Relaxed structures: Fm-3m LiBr(100) on F-43m ThNiSn(110)

6 cells of LiBr(100) on 3 of ThNiSn(110), with [011] along [1-1-2]; the film is strained by +4.1% and −1.8% in the plane and −0.6% along its normal. The learned potential PET-MAD placed the film on the substrate, for up to three pairs of terminations. DFT then relaxed up to 6 Å on each side of the interface, with the rest of the substrate held and the rest of the film rigid, and the same atoms of each slab alone.

The interface (42 Br, 42 Li, 30 Ni, 30 Sn and 30 Th atoms), relaxed in r2SCAN+rVV10:
174
Lattice="4.6261 6.5422 0 -9.2521 6.5422 0 0 0 53.76" pbc="T T F"
Sn -6.945 6.664 6.573
Sn -2.319 6.664 6.573
Sn 2.307 6.664 6.573
Th -2.319 3.347 6.688
Th 2.307 3.347 6.688
Th -2.319 9.889 6.688
Ni -0.005 1.612 6.829
Ni -4.631 8.154 6.829
Ni -0.005 8.154 6.829
Th -0.003 0.032 8.903
Sn -4.626 3.307 8.942
Sn 0 3.307 8.942
Ni -2.317 4.887 8.927
Ni 2.309 4.887 8.927
Th -4.629 6.574 8.903
Th -0.003 6.575 8.903
Sn -4.626 9.849 8.942
Ni -2.317 11.429 8.927
Ni 0 1.636 11.249
Th -2.313 3.271 11.249
Th 2.313 3.271 11.249
Sn -6.939 6.542 11.249
Sn -2.313 6.542 11.249
Sn 2.313 6.542 11.249
Ni -4.626 8.178 11.249
Ni 0 8.178 11.249
Th -2.313 9.813 11.249
Th 0 0 13.562
Sn -4.626 3.271 13.562
Sn 0 3.271 13.562
Ni -6.939 4.907 13.562
Ni -2.313 4.907 13.562
Ni 2.313 4.907 13.562
Th -4.626 6.542 13.562
Th 0 6.542 13.562
Sn -4.626 9.813 13.562
Ni 0 1.636 15.875
Th -2.313 3.271 15.875
Th 2.313 3.271 15.875
Sn -6.939 6.542 15.875
Sn -2.313 6.542 15.875
Sn 2.313 6.542 15.875
Ni -4.626 8.178 15.875
Ni 0 8.178 15.875
Th -2.313 9.813 15.875
Th 0 0 18.188
Sn -4.626 3.271 18.188
Sn 0 3.271 18.188
Ni -6.939 4.907 18.188
Ni -2.313 4.907 18.188
Ni 2.313 4.907 18.188
Th -4.626 6.542 18.188
Th 0 6.542 18.188
Sn -4.626 9.813 18.188
Ni 0 1.636 20.501
Th -2.313 3.271 20.501
Th 2.313 3.271 20.501
Sn -6.939 6.542 20.501
Sn -2.313 6.542 20.501
Sn 2.313 6.542 20.501
Ni -4.626 8.178 20.501
Ni 0 8.178 20.501
Th -2.313 9.813 20.501
Th 0 0 22.814
Sn -4.626 3.271 22.814
Sn 0 3.271 22.814
Ni -6.939 4.907 22.814
Ni -2.313 4.907 22.814
Ni 2.313 4.907 22.814
Th -4.626 6.542 22.814
Th 0 6.542 22.814
Sn -4.626 9.813 22.814
Ni 0.006 1.574 25.146
Th -2.307 3.31 25.115
Th 2.321 3.32 25.138
Sn -6.918 6.605 25.118
Th -2.32 9.852 25.128
Sn -2.336 6.607 25.156
Sn 2.289 6.596 25.153
Ni -4.629 8.104 25.194
Ni -0.006 8.107 25.177
Ni -2.307 11.434 27.117
Ni -2.31 4.933 27.158
Ni 2.319 4.907 27.183
Th 0.025 0.069 27.419
Sn -4.6 3.372 27.371
Sn 0 3.406 27.386
Sn -4.615 9.836 27.414
Th -4.662 6.57 27.509
Th -0.04 6.662 27.501
Li -2.31 2.86 29.104
Li -6.789 9.688 29.312
Li -2.408 9.989 29.342
Br 2.358 6.672 29.575
Br -7.309 7.145 29.807
Br -1.365 7.834 30.349
Br -4.174 5.534 30.608
Br -4.606 10.429 31.016
Li -0.281 0.77 31.147
Br -0.737 3.275 31.114
Li -1.755 5.529 31.244
Li -3.956 7.999 31.169
Br -0.422 0.311 33.61
Li -4.7 10.619 33.587
Li -0.812 3.101 33.703
Br 1.892 3.577 33.745
Li -4.083 5.096 33.728
Br -1.203 5.852 33.711
Br -4.296 7.854 33.699
Br 1.108 9.011 33.686
Br -1.998 11.205 33.71
Li 1.475 6.269 33.849
Li -1.454 8.595 33.823
Li -6.954 7.405 33.865
Br -0.821 3.031 36.415
Li 1.878 3.576 36.415
Br -3.905 5.212 36.415
Li -1.206 5.757 36.415
Br 1.492 6.302 36.415
Li 4.191 6.847 36.415
Br -6.989 7.392 36.415
Li -4.29 7.938 36.415
Br -1.592 8.483 36.415
Li 1.107 9.028 36.415
Br -4.676 10.664 36.415
Li -1.977 11.209 36.415
Li -0.821 3.031 39.12
Br 1.878 3.576 39.12
Li -3.905 5.212 39.12
Br -1.206 5.757 39.12
Li 1.492 6.302 39.12
Br 4.191 6.847 39.12
Li -6.989 7.392 39.12
Br -4.29 7.938 39.12
Li -1.592 8.483 39.12
Br 1.107 9.028 39.12
Li -4.676 10.664 39.12
Br -1.977 11.209 39.12
Br -0.821 3.031 41.825
Li 1.878 3.576 41.825
Br -3.905 5.212 41.825
Li -1.206 5.757 41.825
Br 1.492 6.302 41.825
Li 4.191 6.847 41.825
Br -6.989 7.392 41.825
Li -4.29 7.938 41.825
Br -1.592 8.483 41.825
Li 1.107 9.028 41.825
Br -4.676 10.664 41.825
Li -1.977 11.209 41.825
Br 1.878 3.576 44.487
Br -1.206 5.757 44.487
Br 4.191 6.847 44.487
Br -4.29 7.938 44.487
Br 1.107 9.028 44.487
Br -1.977 11.209 44.487
Li -0.807 3.043 44.567
Li -3.891 5.223 44.567
Li 1.506 6.314 44.567
Li -6.975 7.404 44.567
Li -1.578 8.495 44.567
Li -4.662 10.675 44.567
Li -0.432 0.31 47.038
Li -3.516 2.491 47.038
Li 1.881 3.581 47.038
Li -6.6 4.672 47.038
Li -1.203 5.762 47.038
Li -4.287 7.943 47.038
Br -0.82 3.031 47.264
Br -3.904 5.212 47.264
Br 1.493 6.303 47.264
Br -6.988 7.393 47.264
Br -1.591 8.483 47.264
Br -4.675 10.664 47.264

The strained slab of Fm-3m LiBr(100) alone (42 Br and 42 Li atoms), relaxed in r2SCAN+rVV10:
84
Lattice="4.6261 6.5422 0 -9.2521 6.5422 0 0 0 30.24" pbc="T T F"
Br -0.835 3.027 6.98
Br -3.92 5.207 6.971
Br 1.478 6.292 6.975
Br -7.008 7.386 6.971
Br -1.603 8.481 6.973
Br -4.695 10.653 6.984
Li 1.869 3.581 7.209
Li -6.611 4.676 7.206
Li -1.226 5.747 7.21
Li 4.173 6.86 7.214
Li -4.298 7.969 7.208
Li 1.083 9.036 7.208
Li -0.832 3.031 9.665
Li -3.915 5.214 9.66
Li 1.477 6.308 9.66
Li -7.001 7.398 9.658
Li -1.607 8.488 9.66
Li -4.685 10.665 9.673
Br 1.864 3.572 9.756
Br -1.222 5.757 9.755
Br 4.175 6.844 9.756
Br -4.306 7.933 9.756
Br 1.092 9.026 9.755
Br -1.991 11.206 9.755
Br -0.837 3.027 12.421
Li 1.862 3.572 12.421
Br -3.921 5.207 12.421
Li -1.222 5.753 12.421
Br 1.476 6.298 12.421
Li 4.175 6.843 12.421
Br -7.005 7.388 12.421
Li -4.306 7.933 12.421
Br -1.608 8.479 12.421
Li 1.091 9.024 12.421
Br -4.692 10.659 12.421
Li -1.994 11.205 12.421
Li -0.837 3.027 15.125
Br 1.862 3.572 15.125
Li -3.921 5.207 15.125
Br -1.222 5.753 15.125
Li 1.476 6.298 15.125
Br 4.175 6.843 15.125
Li -7.005 7.388 15.125
Br -4.306 7.933 15.125
Li -1.608 8.479 15.125
Br 1.091 9.024 15.125
Li -4.692 10.659 15.125
Br -1.994 11.205 15.125
Br -0.837 3.027 17.83
Li 1.862 3.572 17.83
Br -3.921 5.207 17.83
Li -1.222 5.753 17.83
Br 1.476 6.298 17.83
Li 4.175 6.843 17.83
Br -7.005 7.388 17.83
Li -4.306 7.933 17.83
Br -1.608 8.479 17.83
Li 1.091 9.024 17.83
Br -4.692 10.659 17.83
Li -1.994 11.205 17.83
Br 1.862 3.572 20.493
Br -1.222 5.753 20.493
Br 4.175 6.843 20.493
Br -4.306 7.933 20.493
Br 1.091 9.024 20.493
Br -1.993 11.205 20.493
Li -0.823 3.038 20.573
Li -3.907 5.219 20.573
Li 1.49 6.31 20.573
Li -6.991 7.4 20.573
Li -1.594 8.49 20.573
Li -4.678 10.671 20.573
Li 1.865 3.577 23.044
Li -1.219 5.758 23.044
Li 4.178 6.848 23.044
Li -4.303 7.939 23.044
Li 1.094 9.029 23.044
Li -1.99 11.21 23.044
Br -0.836 3.027 23.27
Br -3.92 5.208 23.27
Br 1.477 6.298 23.27
Br -7.004 7.389 23.27
Br -1.607 8.479 23.27
Br -4.691 10.66 23.27
